Relaxed structures from a DFT study of the aqueous cleavage of the In-O bond of In(OH)2(H2O)-OIn(OH)2(H2O) (a cluster model of In2O3) by Cl⁻; 3 further explicit waters

They can include metastable forms and fragments. Learned potentials proposed many of the starting structures.

The reactants' complex (1 Cl, 14 H, 2 In and 10 O atoms, charge -1, singlet), relaxed in B3LYP-D4 in a continuum of water:
27
pbc="F F F"
O -1.328 -2.045 -0.08
In -0.87 -1.082 1.689
O -2.303 0.4 1.978
O -0.404 -2.171 3.365
O 0.774 0.201 1.212
In 0.634 1.544 -0.446
O 0.469 0.506 -2.229
O 1.048 3.523 -0.098
O 2.925 1.26 -0.707
Cl 3.435 -1.441 0.698
O -2.415 -0.267 -1.734
O 1.15 -2.045 -1.513
O -1.595 1.748 -0.155
H -0.477 -2.176 -0.555
H -2.227 0.786 2.864
H -0.474 0.342 -2.399
H -0.32 -3.106 3.122
H 0.95 -1.117 -1.809
H 0.221 3.992 0.091
H 1.61 -0.319 1.16
H 3.434 1.957 -0.261
H -3.35 -0.463 -1.887
H -2.075 -0.983 -1.114
H 3.222 0.407 -0.289
H 1.861 -1.938 -0.847
H -1.882 1.375 0.741
H -2.012 1.111 -0.798

The products' complex (1 Cl, 14 H, 2 In and 10 O atoms, charge -1, singlet), relaxed in B3LYP-D4 in a continuum of water:
27
pbc="F F F"
O 0.678 -2.864 -1.2
In -0.709 -1.378 -1.552
O -1.871 -1.666 -3.217
O 0.717 0.181 -2.002
O -1.698 -0.697 0.141
In 0.803 1.835 1.274
O 0.708 1.028 3.185
O -1.076 2.006 0.411
O 2.034 0.607 0.132
Cl 1.773 4.057 1.241
O 1.87 -2.038 1.108
O -0.451 -1.35 2.493
O -0.664 2.461 -2.154
H 0.239 -3.722 -1.094
H -2.643 -1.081 -3.172
H 1.297 0.358 -1.155
H 0.242 1.047 -2.171
H 0.171 1.597 3.758
H -1.406 1.08 0.326
H -2.64 -0.921 0.095
H 2.06 -0.293 0.533
H 1.077 -1.866 1.669
H 1.483 -2.405 0.27
H -0.947 -1.118 1.668
H -0.095 -0.487 2.826
H -0.847 2.382 -1.164
H -0.104 3.246 -2.25

An intermediate (1 Cl, 14 H, 2 In and 10 O atoms, charge -1, singlet), relaxed in B3LYP-D4 in a continuum of water:
27
pbc="F F F"
O -1.969 1.156 -1.737
In -0.312 1.838 -0.565
O -0.919 3.798 -0.259
O 1.18 1.117 -1.86
O -0.567 0.306 0.932
In 1.066 -0.962 1.495
O 0.723 -3.013 1.368
O 2.73 0.309 1.475
O 1.551 -1.22 -0.74
Cl 0.695 -0.833 3.978
O -2.513 -1.102 -0.548
O 1.451 2.471 0.802
O -0.562 -3.028 -1.021
H -2.685 1.807 -1.695
H -1.734 3.948 -0.761
H -1.316 -0.253 0.631
H 0.801 0.981 -2.742
H 0.357 -3.334 2.205
H 2.032 1.679 1.063
H 1.437 -0.339 -1.229
H 0.845 -1.817 -1.082
H -3.457 -1.227 -0.377
H -2.422 -0.238 -1.068
H 2.036 3.105 0.36
H 3.068 0.42 2.377
H -0.208 -3.168 -0.105
H -1.309 -2.401 -0.898
